Relaxed surfaces of SnAu4Pd5 (P4/m)

Miller indices refer to the conventional cell with roughly a = 6.5 Å, c = 3.9 Å. A slab's termination, or an adsorbate's site, needn't be the most stable one. Unless it was free, the lattice is the bulk crystal's, which may come from another functional.

A (121) slab (20 Au, 25 Pd and 5 Sn atoms), relaxed in r2SCAN:
50
Lattice="7.6187 0 0 3.6035 9.2865 0 0 0 23.6524" pbc="T T F"
Sn 1.785 2.248 7.144
Au 4.77 6.044 7.103
Au 4.228 0.387 7.183
Pd 6.853 1.377 7.227
Au 7.002 4.196 7.192
Pd 7.419 6.923 7.23
Au 10.107 7.846 7.184
Pd 5.128 8.835 7.222
Pd 4.363 3.209 7.252
Pd 2.109 5.012 7.276
Pd 3.27 1.778 9.471
Au 5.97 2.641 9.501
Pd 8.612 3.567 9.46
Sn 3.58 4.509 9.489
Pd 6.177 5.46 9.541
Au 8.838 6.406 9.529
Pd 3.926 7.243 9.544
Au 6.586 8.272 9.497
Pd 9.224 9.16 9.515
Au 0.643 0.765 9.574
Au 4.783 1.236 11.799
Pd 7.413 2.128 11.826
Pd 5.064 4.034 11.772
Au 7.776 4.892 11.808
Pd 2.808 5.83 11.784
Sn 5.405 6.771 11.826
Au 10.653 8.651 11.845
Pd 2.143 0.222 11.88
Au 2.424 3.02 11.854
Pd 8.002 7.713 11.869
Au 6.564 3.491 14.079
Pd 9.205 4.383 14.137
Pd 6.884 6.299 14.109
Au 9.591 7.137 14.124
Pd 4.634 8.082 14.112
Pd 6.213 0.689 14.192
Au 1.237 1.615 14.151
Pd 3.937 2.478 14.182
Au 4.224 5.27 14.155
Sn 7.231 9.034 14.163
Pd 2.844 1.047 16.4
Pd 7.972 2.879 16.426
Pd 5.683 4.708 16.43
Pd 3.392 6.62 16.423
Pd 8.702 8.531 16.376
Au 0.205 0.06 16.46
Sn 5.422 2.008 16.508
Au 2.979 3.869 16.47
Au 8.322 5.697 16.468
Au 6.04 7.499 16.55

A (201) slab (20 Au, 25 Pd and 5 Sn atoms), relaxed in r2SCAN with the first 18 atoms held:
50
Lattice="6.6571 0 0 0 9.9612 0 0 0 26.4157" pbc="T T F"
Sn 0 5.512 11.097
Pd 0.655 2.843 11.296
Au 1.338 0.127 11.547
Pd 1.932 7.328 11.848
Au 2.724 4.618 12.092
Pd 3.329 1.91 12.335
Au 3.933 9.162 12.578
Pd 4.725 6.452 12.822
Au 5.319 3.692 13.123
Pd 6.002 0.976 13.374
Sn 0 8.268 13.573
Pd 0.655 5.599 13.772
Au 1.338 2.884 14.023
Pd 1.932 0.123 14.324
Au 2.724 7.374 14.568
Pd 3.329 4.666 14.811
Au 3.933 1.957 15.054
Pd 4.725 9.208 15.298
Au 2.816 9.125 7.3
Pd 3.411 6.374 7.53
Au 3.943 3.715 7.717
Pd 4.759 1.033 7.974
Au 5.365 8.242 8.147
Pd 5.962 5.442 8.484
Sn 0.022 2.767 8.58
Pd 0.673 0.13 8.805
Au 1.273 7.361 8.929
Pd 1.882 4.6 9.327
Au 2.672 1.889 9.542
Pd 3.321 9.128 9.919
Au 3.903 6.413 10.152
Pd 4.717 3.674 10.376
Au 5.336 0.939 10.668
Pd 6.018 8.165 10.898
Au 5.297 6.443 15.575
Pd 6.014 3.742 15.841
Sn 0.018 1.091 16.002
Pd 0.65 8.37 16.191
Au 1.352 5.626 16.446
Pd 1.991 2.867 16.855
Au 2.798 0.112 17.166
Pd 3.362 7.359 17.356
Au 3.979 4.647 17.611
Pd 4.75 1.984 17.731
Au 5.289 9.148 18.123
Pd 5.965 6.433 18.244
Pd 0.611 1.099 18.549
Sn 0.008 3.808 18.524
Au 1.236 8.316 18.845
Pd 1.858 5.609 19.076

A (121) slab (16 Au, 20 Pd and 4 Sn atoms), relaxed in r2SCAN:
40
Lattice="7.6187 0 0 3.6035 9.2865 0 0 0 21.3317" pbc="T T F"
Sn 1.823 2.272 7.109
Au 4.801 6.079 7.112
Au 4.268 0.408 7.163
Pd 6.893 1.404 7.231
Au 7.031 4.223 7.169
Au 10.148 7.867 7.176
Pd 5.17 8.865 7.249
Pd 4.397 3.244 7.271
Pd 2.147 5.035 7.287
Pd 7.45 6.953 7.255
Pd 3.255 1.766 9.426
Pd 8.609 3.558 9.427
Au 5.973 2.636 9.503
Sn 3.583 4.506 9.525
Pd 6.184 5.443 9.527
Au 8.85 6.4 9.545
Pd 3.93 7.237 9.544
Au 6.596 8.271 9.531
Pd 9.228 9.146 9.494
Au 0.639 0.765 9.586
Au 4.766 1.234 11.746
Pd 7.4 2.14 11.838
Au 2.412 3.014 11.8
Pd 5.079 4.049 11.787
Au 7.777 4.886 11.787
Pd 2.825 5.843 11.805
Sn 5.425 6.78 11.806
Au 10.654 8.65 11.829
Pd 2.15 0.234 11.906
Pd 8.018 7.728 11.905
Pd 6.862 6.251 14.045
Pd 6.131 0.596 14.101
Pd 3.838 2.421 14.083
Pd 9.177 4.333 14.076
Pd 4.611 8.042 14.06
Au 1.138 1.591 14.168
Au 6.479 3.419 14.155
Au 4.208 5.207 14.22
Au 9.596 7.062 14.163
Sn 7.186 9.014 14.223

A (121) slab with O added as an adsorbate (16 Au, 1 O, 20 Pd and 4 Sn atoms), relaxed in r2SCAN with the first 20 atoms held:
41
Lattice="7.6187 0 0 3.6035 9.2865 0 0 0 21.3317" pbc="T T F"
Au 4.268 0.408 5.913
Sn 1.823 2.272 5.859
Au 7.031 4.223 5.919
Au 4.801 6.079 5.862
Au 10.148 7.867 5.926
Pd 6.893 1.404 5.981
Pd 4.397 3.244 6.021
Pd 2.147 5.035 6.037
Pd 7.45 6.953 6.005
Pd 5.17 8.865 5.999
Pd 3.255 1.766 8.176
Pd 8.609 3.558 8.177
Pd 9.228 9.146 8.244
Au 0.639 0.765 8.336
Au 5.973 2.636 8.253
Sn 3.583 4.506 8.275
Pd 6.184 5.443 8.277
Au 8.85 6.4 8.295
Pd 3.93 7.237 8.294
Au 6.596 8.271 8.281
Au 4.774 1.227 10.492
Au 2.415 2.995 10.544
Pd 5.078 4.048 10.541
Au 7.759 4.864 10.539
Pd 2.801 5.825 10.547
Pd 7.415 2.109 10.575
Sn 5.406 6.777 10.556
Au 10.631 8.613 10.572
Pd 2.154 0.198 10.694
Pd 7.973 7.71 10.687
Pd 3.842 2.436 12.84
Pd 9.13 4.254 12.828
Pd 6.756 6.062 12.808
Pd 4.445 7.947 12.822
Pd 6.181 0.551 12.86
Au 1.162 1.518 12.919
Au 6.479 3.317 12.888
Au 9.467 6.999 12.9
Au 4.109 5.148 12.958
Sn 7.28 9.113 12.995
O 6.226 7.738 13.991

A (121) slab with O added as an adsorbate (16 Au, 1 O, 20 Pd and 4 Sn atoms), relaxed in r2SCAN with the first 20 atoms held:
41
Lattice="7.6187 0 0 3.6035 9.2865 0 0 0 21.3317" pbc="T T F"
Au 4.268 0.408 5.913
Sn 1.823 2.272 5.859
Au 7.031 4.223 5.919
Au 4.801 6.079 5.862
Au 10.148 7.867 5.926
Pd 6.893 1.404 5.981
Pd 4.397 3.244 6.021
Pd 2.147 5.035 6.037
Pd 7.45 6.953 6.005
Pd 5.17 8.865 5.999
Pd 3.255 1.766 8.176
Pd 8.609 3.558 8.177
Pd 9.228 9.146 8.244
Au 0.639 0.765 8.336
Au 5.973 2.636 8.253
Sn 3.583 4.506 8.275
Pd 6.184 5.443 8.277
Au 8.85 6.4 8.295
Pd 3.93 7.237 8.294
Au 6.596 8.271 8.281
Au 4.77 1.227 10.541
Pd 5.083 4.051 10.544
Au 7.784 4.867 10.513
Sn 5.407 6.768 10.538
Pd 7.421 2.125 10.575
Au 2.442 3.013 10.562
Pd 2.814 5.852 10.555
Au 10.631 8.659 10.568
Pd 2.16 0.211 10.669
Pd 7.997 7.718 10.671
Pd 9.158 4.313 12.822
Pd 6.797 6.119 12.792
Pd 4.492 7.997 12.801
Pd 6.248 0.591 12.915
Au 1.209 1.552 12.9
Pd 3.861 2.496 12.9
Au 6.513 3.382 12.88
Au 9.502 7.052 12.926
Au 4.144 5.211 12.954
Sn 7.013 8.736 13.039
O 4.466 0.816 14.032

A (121) slab with O2H added as an adsorbate (16 Au, 1 H, 2 O, 20 Pd and 4 Sn atoms), relaxed in r2SCAN with the first 20 atoms held:
43
Lattice="7.6187 0 0 3.6035 9.2865 0 0 0 21.3317" pbc="T T F"
Au 4.268 0.408 5.913
Sn 1.823 2.272 5.859
Au 7.031 4.223 5.919
Au 4.801 6.079 5.862
Au 10.148 7.867 5.926
Pd 6.893 1.404 5.981
Pd 4.397 3.244 6.021
Pd 2.147 5.035 6.037
Pd 7.45 6.953 6.005
Pd 5.17 8.865 5.999
Pd 3.255 1.766 8.176
Pd 8.609 3.558 8.177
Pd 9.228 9.146 8.244
Au 0.639 0.765 8.336
Au 5.973 2.636 8.253
Sn 3.583 4.506 8.275
Pd 6.184 5.443 8.277
Au 8.85 6.4 8.295
Pd 3.93 7.237 8.294
Au 6.596 8.271 8.281
Au 4.756 1.224 10.486
Au 2.402 2.999 10.546
Pd 5.076 4.034 10.531
Au 7.772 4.88 10.539
Pd 2.824 5.828 10.548
Sn 5.433 6.754 10.549
Pd 7.395 2.131 10.578
Au 10.634 8.636 10.556
Pd 2.139 0.211 10.678
Pd 7.996 7.72 10.692
Pd 6.09 0.534 12.83
Pd 3.8 2.354 12.832
Pd 9.139 4.263 12.832
Pd 6.814 6.183 12.808
Pd 4.555 7.974 12.764
Au 1.101 1.524 12.923
Au 6.442 3.348 12.898
Au 9.562 6.999 12.909
Au 4.156 5.131 12.955
Sn 7.158 8.978 13.068
O 6.856 6.997 15.123
O 6.868 8.451 15.074
H 7.717 6.818 15.532

A (121) slab with O2H added as an adsorbate (16 Au, 1 H, 2 O, 20 Pd and 4 Sn atoms), relaxed in r2SCAN with the first 20 atoms held:
43
Lattice="7.6187 0 0 3.6035 9.2865 0 0 0 21.3317" pbc="T T F"
Au 4.268 0.408 5.913
Sn 1.823 2.272 5.859
Au 7.031 4.223 5.919
Au 4.801 6.079 5.862
Au 10.148 7.867 5.926
Pd 6.893 1.404 5.981
Pd 4.397 3.244 6.021
Pd 2.147 5.035 6.037
Pd 7.45 6.953 6.005
Pd 5.17 8.865 5.999
Pd 3.255 1.766 8.176
Pd 8.609 3.558 8.177
Pd 9.228 9.146 8.244
Au 0.639 0.765 8.336
Au 5.973 2.636 8.253
Sn 3.583 4.506 8.275
Pd 6.184 5.443 8.277
Au 8.85 6.4 8.295
Pd 3.93 7.237 8.294
Au 6.596 8.271 8.281
Au 4.756 1.22 10.486
Au 2.398 2.998 10.544
Pd 5.066 4.049 10.528
Au 7.771 4.863 10.508
Sn 5.394 6.785 10.546
Pd 7.383 2.126 10.571
Pd 2.809 5.835 10.559
Au 10.647 8.637 10.58
Pd 2.152 0.208 10.714
Pd 8.005 7.708 10.664
Pd 6.795 6.182 12.735
Pd 6.075 0.554 12.848
Pd 3.785 2.35 12.819
Pd 9.117 4.287 12.818
Pd 4.536 7.985 12.828
Au 1.072 1.556 12.909
Au 6.421 3.369 12.893
Au 9.517 7.015 12.93
Au 4.141 5.136 12.962
Sn 7.174 8.949 13.08
O 5.265 8.241 15.099
O 6.643 8.728 15.089
H 5.393 7.35 15.457
